Relaxed structures from a DFT study of the aqueous cleavage of the Si-N bond of Si(NH2)-NH at a corner of the cage Si4(NH)6, whose other corners bear H (a cluster model of silicon nitride) by H3PO4; 3 further explicit waters

They can include metastable forms and fragments. Learned potentials proposed many of the starting structures.

The reactants' complex (20 H, 7 N, 7 O, 1 P and 4 Si atoms, singlet), relaxed in B3LYP-D4 in a continuum of water:
39
pbc="F F F"
N 1.442 1.037 -1.52
Si 1.753 0.159 -0.125
N 3.342 -0.472 -0.022
Si 3.764 -1.305 1.452
N 3.312 -0.263 2.771
Si 1.663 0.265 2.843
N 0.683 -1.174 2.846
Si 1.002 -2.32 1.614
N 2.678 -2.67 1.557
N 0.704 -1.345 0.065
N 1.299 1.047 1.305
O -1.549 1.936 -1.118
P -2.189 1.097 0.092
O -1.846 -0.368 -0.087
O -1.397 1.694 1.337
O -3.643 1.427 0.262
O -1.719 -1.19 -2.749
O -2.809 1.367 -3.407
O -5.122 1.452 -2.008
H 1.837 0.761 -2.417
H 0.544 1.512 -1.621
H 4.073 0.112 -0.436
H 5.178 -1.704 1.48
H 3.698 -0.541 3.678
H 1.375 1.152 3.978
H -0.301 -1.062 3.103
H 0.111 -3.484 1.585
H 2.932 -3.496 1.009
H 0.841 -1.939 -0.765
H 1.655 2.009 1.257
H -1.969 1.753 -2.008
H -0.304 -1.02 0.021
H -0.423 1.451 1.343
H -1.752 -0.963 -1.793
H -2.065 -0.38 -3.173
H -2.78 2.009 -4.133
H -3.731 1.403 -3.036
H -5.647 0.638 -2.041
H -4.64 1.416 -1.139

The products' complex (20 H, 7 N, 7 O, 1 P and 4 Si atoms, singlet), relaxed in B3LYP-D4 in a continuum of water:
39
pbc="F F F"
N -1.027 2.48 -1.457
Si -0.187 0.695 -1.435
N 0.855 -0.98 -1.41
Si 0.305 -2.493 -0.578
N -1.247 -2.806 -1.226
Si -2.384 -1.537 -0.912
N -2.535 -1.503 0.811
Si -1.278 -1.695 1.968
N 0.124 -2.163 1.08
N -0.988 -0.201 2.838
N -1.733 -0.063 -1.562
O 1.36 0.979 2.37
P 1.767 1.248 0.862
O 2.254 2.666 0.739
O 2.727 0.188 0.369
O 0.379 1.079 0.095
O 3.018 -1.961 1.979
O 0.748 1.102 -2.754
O 1.184 4.32 -1.08
H -0.311 3.226 -1.352
H -1.56 2.689 -2.307
H 1.06 -1.202 -2.392
H 1.314 -3.521 -0.881
H -1.263 -3.185 -2.176
H -3.704 -1.76 -1.53
H -3.407 -1.111 1.171
H -1.589 -2.699 3.013
H 1.013 -2.12 1.596
H -1.071 -0.266 3.855
H -2.483 0.6 -1.761
H -1.675 2.589 -0.671
H 1.76 -0.687 -0.993
H 0.624 1.967 -3.168
H 2.974 -1.173 1.378
H -1.56 0.589 2.53
H 0.968 5.148 -0.628
H 1.598 3.742 -0.383
H 3.482 -2.641 1.469
H 0.486 0.462 2.533

An intermediate (20 H, 7 N, 7 O, 1 P and 4 Si atoms, singlet), relaxed in B3LYP-D4 in a continuum of water:
39
pbc="F F F"
N 1.705 1.802 -1.22
Si 0.909 0.422 -0.621
N -0.482 0.554 0.444
Si -1.902 -0.432 0.285
N -1.364 -2.047 -0.139
Si -0.396 -2.163 -1.605
N -1.447 -1.557 -2.85
Si -2.065 0.033 -2.593
N -2.859 0.088 -1.062
N -0.619 1.028 -2.359
N 0.971 -1.139 -1.384
O 1.265 0.337 2.958
P 2.284 -0.276 2.06
O 2.151 0.143 0.584
O 3.777 0.17 2.375
O 2.334 -1.839 2.155
O 0.825 3.129 2.703
O -1.079 3.314 0.554
O 0.089 -3.049 2.017
H 2.598 2.081 -0.825
H 1.45 2.339 -2.04
H -0.176 0.603 1.422
H -2.669 -0.413 1.542
H -2.16 -2.694 -0.175
H 0.029 -3.547 -1.88
H -1.203 -1.789 -3.815
H -2.929 0.493 -3.696
H -3.5 0.869 -0.911
H -0.831 2.004 -2.132
H 1.847 -1.63 -1.201
H -0.961 2.338 0.423
H -0.002 1.036 -3.175
H 4.057 0.031 3.296
H 0.164 3.232 1.987
H 0.963 2.161 2.781
H -1.978 3.409 0.902
H -0.426 -2.711 1.227
H 0.2 -4.001 1.868
H 1.429 -2.328 2.1

An intermediate (20 H, 7 N, 7 O, 1 P and 4 Si atoms, singlet), relaxed in B3LYP-D4 in a continuum of water:
39
pbc="F F F"
N 1.725 1.809 -1.232
Si 0.854 0.442 -0.693
N -0.502 0.568 0.432
Si -1.915 -0.425 0.283
N -1.381 -2.044 -0.135
Si -0.408 -2.179 -1.597
N -1.441 -1.56 -2.852
Si -2.024 0.036 -2.587
N -2.852 0.1 -1.081
N -0.534 0.992 -2.294
N 0.963 -1.157 -1.396
O 1.251 0.327 2.925
P 2.266 -0.273 2.01
O 2.114 0.137 0.541
O 3.758 0.187 2.32
O 2.335 -1.838 2.118
O 0.797 3.114 2.726
O -1.104 3.317 0.58
O 0.08 -3.054 2.022
H 2.608 2.059 -0.799
H 1.498 2.391 -2.029
H -0.168 0.593 1.401
H -2.697 -0.406 1.53
H -2.175 -2.695 -0.159
H -0.003 -3.572 -1.855
H -1.183 -1.786 -3.815
H -2.806 0.575 -3.713
H -3.479 0.895 -0.94
H -0.755 1.974 -2.095
H 1.801 -1.651 -1.085
H -0.984 2.341 0.444
H 0.067 0.999 -3.125
H 4.04 0.051 3.241
H 0.136 3.226 2.011
H 0.943 2.145 2.783
H -2.004 3.41 0.927
H -0.439 -2.713 1.237
H 0.186 -4.006 1.869
H 1.434 -2.328 2.08

A reactant or product on its own (14 H, 7 N, 4 O, 1 P and 4 Si atoms, singlet), relaxed in B3LYP-D4 in a continuum of water:
30
pbc="F F F"
N 0.962 -2.167 1.762
Si -0.111 -2.509 0.303
N -1.443 -1.455 0.453
Si -2.011 -0.233 -0.652
N -1.286 -0.588 -2.179
Si 0.432 -0.775 -2.118
N 0.759 -2.165 -1.116
N 0.97 0.676 -1.361
Si 0.11 1.966 -0.616
N -0.075 3.455 -1.42
O 0.976 2.382 0.748
P 1.186 1.599 2.133
O 1.959 0.333 1.865
O 1.732 2.542 3.15
O -0.329 1.224 2.555
N -1.433 1.332 -0.173
H 1.791 -2.775 1.779
H 1.318 -1.161 1.788
H -0.404 -3.942 0.483
H -1.892 -1.459 1.373
H -3.483 -0.213 -0.688
H -1.773 -1.286 -2.746
H 1.053 -1.027 -3.431
H 1.489 -2.819 -1.402
H 1.973 0.694 -1.161
H 0.701 4.115 -1.437
H -0.582 3.481 -2.302
H 0.473 -2.331 2.653
H -0.905 1.07 1.771
H -2.157 2.037 -0.016
